Relaxed surfaces of ZnIn2Te4 (I-4)

Miller indices refer to the conventional cell with roughly a = 6.1 Å, c = 12.2 Å. A slab's termination, or an adsorbate's site, needn't be the most stable one. Unless it was free, the lattice is the bulk crystal's, which may come from another functional.

A (101) slab (6 In, 12 Te and 3 Zn atoms), relaxed in PBEsol with the first 9 atoms held:
21
Lattice="6.1017 0 0 -3.0509 6.8679 0 0 0 29.6084" pbc="T T F"
Te -1.411 3.247 11.505
Te 1.78 6.36 12.637
Zn 3.051 4.157 13.374
Te 1.411 2.119 13.782
In 3.051 0.046 14.741
Te -1.78 4.903 15.574
In 0 2.802 16.108
Te 4.69 0.537 16.972
Te 1.78 3.65 18.103
Te 4.753 2.138 7.047
Te 1.456 4.87 8.29
Zn 5.735 0.29 8.444
In 3.159 2.784 9.139
Te 1.412 0.825 10.253
In 0.008 5.468 10.605
Zn 3.102 1.512 18.827
Te -1.466 6.216 19.166
In 0.069 4.092 20.276
In 2.692 6.711 21.019
Te 4.279 2.184 21.146
Te 1.625 4.7 22.491

A (103) slab (8 In, 16 Te and 4 Zn atoms), relaxed in PBEsol with the first 12 atoms held:
28
Lattice="6.1017 0 0 -3.0509 11.0286 0 0 0 27.0783" pbc="T T F"
In 3.051 4.334 10.947
Te 1.27 6.423 11.525
In 3.051 8.582 11.798
Te 1.411 10.858 11.992
Zn 0 1.802 12.649
Te 4.831 4.081 13.1
Te -1.411 7.903 13.979
In 0 10.299 14.351
Te 1.27 1.36 14.929
In 3.051 3.519 15.202
Te 1.411 5.794 15.396
Zn 3.051 7.767 16.053
Te 1.542 6.966 7.069
Te 4.589 0.585 7.336
In 2.647 9.216 8.007
Te 4.391 4.873 8.512
In -0.345 2.483 8.885
Zn 0.057 6.8 9.184
Te -1.252 9.12 9.684
Te 1.725 1.856 10.593
Te 1.812 10.086 16.485
Te 4.77 2.813 17.304
In 0.052 5.248 17.84
In -0.456 9.671 18.098
Te -1.868 7.283 18.389
Zn 2.672 2.831 18.869
Te 1.41 0.684 19.369
Te 1.81 4.986 19.901

A (110) slab (8 In, 16 Te and 4 Zn atoms), relaxed in PBEsol with the first 14 atoms held:
28
Lattice="7.515 0 0 -2.5608 7.0652 0 0 0 29.8015" pbc="T T F"
Te 3.974 2.801 11.485
In 3.758 0 11.584
Te -1.363 5.907 11.684
Te -0.166 2.63 13.481
Zn 0 0 13.741
In 2.477 3.533 13.741
Te 2.425 6.325 14.002
Te -1.064 6.334 15.799
In -1.28 3.533 15.899
Te 3.675 2.374 15.998
Te 2.311 6.162 17.795
In 0 0 18.056
Zn 2.477 3.533 18.056
Te -0.052 2.793 18.317
Te 3.562 2.413 7.246
Te -1.046 6.344 7.193
In 5.803 3.776 7.827
Te 2.309 6.172 9.162
Zn 2.526 3.529 9.332
In 0.003 0.004 9.384
Te 0.027 2.769 9.787
In 3.725 0.058 20.165
Te 3.998 2.853 20.153
Te -1.368 5.896 20.353
In 1.918 3.665 21.774
Zn 7.263 0.275 21.894
Te 2.372 6.329 22.601
Te -0.129 2.495 23.056

A (231) slab (14 In, 28 Te and 7 Zn atoms), relaxed in PBEsol with the first 20 atoms held:
49
Lattice="7.515 0 0 -2.6446 18.1824 0 0 0 26.9057" pbc="T T F"
In 4.954 7.887 11.314
Te 0.082 8.826 11.353
Te 5.006 5.112 11.723
Te 0.896 15.997 11.656
Zn 2.477 4.456 12.152
Te -1.281 12.933 12.2
In 3.674 11.831 12.571
In 0 1.024 12.99
Te 2.643 1.963 13.03
Te 3.457 9.133 13.333
Te 4.922 16.431 13.4
Zn 2.393 15.775 13.829
Te 1.28 6.069 13.876
In 6.235 4.967 14.248
In -0.084 12.343 14.667
Te 2.559 13.282 14.706
Te 6.018 2.27 15.009
Te -0.032 9.568 15.076
Zn 4.954 8.911 15.505
Te 1.196 17.388 15.553
Te 1.088 15.674 7.283
Te -1.398 11.441 8.143
In -0.956 14.072 8.084
Te 2.44 1.13 8.482
Te 3.799 8.458 8.863
Zn -2.284 18.174 9.359
In 2.311 14.732 9.593
Te 4.948 15.658 9.736
In 1.624 7.092 9.763
Te 1.163 4.409 9.874
Te 2.46 11.966 10.015
Zn -0.099 11.315 10.391
Te 6.271 1.653 10.537
In 3.711 0.501 10.862
In -1.33 16.22 15.904
In 2.288 5.394 16.405
Te 4.986 6.389 16.359
Zn 0.433 1.828 16.644
Te -1.613 13.554 16.721
Te 2.616 2.824 17.296
Te 4.028 10.468 17.392
In 1.456 9.473 17.512
In 2.641 16.316 17.626
Te -2.481 17.728 17.992
Zn 0.271 13.08 18.411
Te 1.09 6.898 18.474
In 5.884 8.546 18.77
Te 2.322 14.266 19.287
Te 0.189 10.807 19.631

A (102) slab (10 In, 20 Te and 5 Zn atoms), relaxed in PBEsol with the first 7 atoms held:
35
Lattice="6.1017 0 0 0 17.331 0 0 0 23.4184" pbc="T T F"
Te 4.462 6.675 11.503
In 0 0.073 11.759
In 0 4.405 11.759
Zn 0 8.738 11.759
Te 4.831 11.061 11.754
Te 4.321 2.235 11.916
Te 4.69 14.982 11.865
Te 4.593 6.481 6.737
Te 4.507 10.945 7.235
Te 4.539 15.184 7.174
Te 4.498 1.893 7.409
In 5.654 4.238 7.917
In 5.722 8.563 8.008
Zn 5.705 13.15 8.041
Te 1.32 0.156 9.295
Zn 3.054 2.14 9.544
In 3.114 15.344 9.495
Te 1.763 4.538 9.562
In 2.987 10.911 9.639
Te 1.742 8.38 9.754
Te 1.336 13.114 9.93
Te 1.556 13.158 13.636
Te 1.824 0.326 13.911
Zn 3.042 15.31 13.914
Te 1.668 4.129 13.994
In 3.036 6.618 13.994
In 3.067 10.713 13.956
Te 1.142 8.7 14.167
Zn 5.706 4.497 15.539
In 5.697 13.035 15.523
In 5.724 0.358 15.582
Te 4.737 6.767 16.115
Te 4.563 10.732 16.307
Te 4.343 15.348 16.268
Te 4.517 2.494 16.597

A (121) slab (8 In, 16 Te and 4 Zn atoms), relaxed in PBEsol with the first 11 atoms held:
28
Lattice="7.515 0 0 -0.0837 11.4425 0 0 0 25.9995" pbc="T T F"
Te 2.643 2.562 11.588
In 0 1.627 11.687
Te 1.28 6.748 11.824
In 6.235 5.712 12.353
Te -0.032 10.384 12.498
Zn 4.954 9.797 13.019
Te 6.018 3.155 13.501
Te 5.12 7.46 14.252
In 2.477 6.526 14.351
Te 3.84 0.204 14.488
In 1.197 10.611 15.017
Te 2.501 0.852 7.138
Te -0.04 8.901 8.039
Zn 0.288 11.404 8.195
Te 6.368 1.864 9.144
In 3.753 0.894 9.526
In 5.322 8.417 9.494
Te 5.065 5.604 9.772
Zn 2.802 4.979 10.832
Te 3.403 9.804 10.856
Te 2.408 3.849 15.134
Zn 7.402 3.373 15.803
Te 1.137 8.11 16.184
In 5.107 0.475 16.889
Te 0.284 0.946 16.997
In 4.12 3.826 17.328
Te 6.408 5.202 17.326
Te 3.559 1.57 18.833

A (100) slab (8 In, 16 Te and 4 Zn atoms), relaxed in PBEsol:
28
Lattice="6.1017 0 0 0 12.3061 0 0 0 27.0533" pbc="T T F"
Te 1.584 7.495 7.148
Te 4.642 10.902 7.078
In 0.017 9.141 8.614
Zn 2.665 6.647 9.244
In 3.437 11.81 9.294
Te 1.446 4.523 10.195
Te 4.799 1.687 10.349
Te 4.428 7.942 10.602
Te 1.456 10.57 10.702
Zn 6.1 0.048 11.999
In 3.019 3.092 12.037
In 6.079 6.15 11.966
Te 4.454 10.686 13.276
Te 1.787 7.781 13.388
Te 1.264 1.628 13.665
Te 4.698 4.532 13.777
In 0.031 9.245 15.016
Zn 3.053 6.201 15.055
In 3.074 12.303 15.087
Te 1.594 4.417 16.351
Te 4.725 1.789 16.451
Te 4.354 7.84 16.705
Te 1.605 10.676 16.858
Zn 0.386 0.494 17.81
In 5.716 5.657 17.759
In 3.034 2.988 18.439
Te 1.467 1.342 19.905
Te 4.511 4.749 19.976
